Relaxed point defects in Pt3Sn2Sb4 (Pm)

Each is one defect in a periodic cell, named by the atoms that it adds and removes. Nearby atoms may have rearranged, and its site needn't be the most stable one. Unless it was free, the lattice is the bulk crystal's, which may come from another functional.

One interstitial F atom (FPt24Sb32Sn16), relaxed in PBEsol with the lattice free:
73
Lattice="6.8902 0.0025 12.5909 1.5517 7.9361 -12.5829 -1.5522 7.9403 12.5841" pbc="T T T"
Sn 2.679 7.915 -10.185
Sb 2.153 7.914 -6.606
Pt 3.352 7.896 -4.231
Sb 1.635 5.973 -3.555
Sb 1.715 9.864 -3.58
Sn 4.47 7.905 -1.788
Sb 1.596 1.929 -0.652
Sb 1.672 9.909 -0.671
Sb 1.674 13.911 -0.677
Sb 1.582 5.999 -0.648
Pt 4.216 9.921 0.005
Pt 0.028 11.917 -0.017
Pt 4.108 5.986 0.097
Sb 3.89 3.969 1.821
Sb 3.902 7.984 1.812
Sb 3.932 11.911 1.758
Sn 1.105 3.966 2.412
Sn 1.112 7.967 2.41
Sn 1.15 11.919 2.391
Sb 6.774 5.955 3.498
Sb 6.783 9.921 3.49
Pt 5.122 11.913 4.117
Pt 0.893 1.965 4.212
Pt 5.108 3.976 4.167
Pt 0.894 5.969 4.211
Pt 5.114 7.949 4.154
Pt 0.895 9.956 4.214
Pt 0.897 13.88 4.214
Sb 3.46 1.982 4.848
Sb 3.459 5.965 4.849
Sb 3.473 13.894 4.848
Sb 3.468 9.943 4.861
Sb 0.617 3.968 5.959
Sb 0.614 7.965 5.964
Sb 0.574 11.918 5.987
Sn 6.248 7.924 6.546
Sn 6.266 11.908 6.511
Sn 6.225 3.973 6.571
Sb 3.44 1.971 7.736
Sb 3.437 5.962 7.734
Sb 3.486 13.872 7.724
Sb 3.465 9.965 7.751
Pt 1.776 3.963 8.349
Pt 1.8 7.98 8.344
Pt 6.036 9.911 8.326
Pt 6.097 13.935 8.265
Pt 5.988 1.981 8.364
Pt 5.984 5.961 8.369
Pt 1.744 11.918 8.359
Sb 0.178 6 9
Sb 0.086 9.907 9.022
Sn 6.235 11.906 10.036
Sn 5.733 3.964 10.174
Sn 5.733 7.963 10.165
F 4.329 12.601 10.468
Sn 2.924 3.968 10.762
Sn 2.923 7.958 10.775
Sn 2.426 11.909 10.892
Pt 6.889 3.965 12.58
Pt 2.667 5.96 12.582
Pt 6.866 7.983 12.589
Pt 2.619 9.919 12.621
Pt 6.866 15.837 12.582
Sb 5.236 1.971 13.187
Sb 5.239 5.965 13.19
Sb 5.213 9.969 13.177
Sb 5.192 13.871 13.207
Sb 2.364 7.93 14.358
Sb 5.233 5.967 16.072
Sb 5.225 9.947 16.066
Pt 3.566 7.952 16.709
Sn 4.709 7.996 19.092
Sn 4.185 7.909 22.729
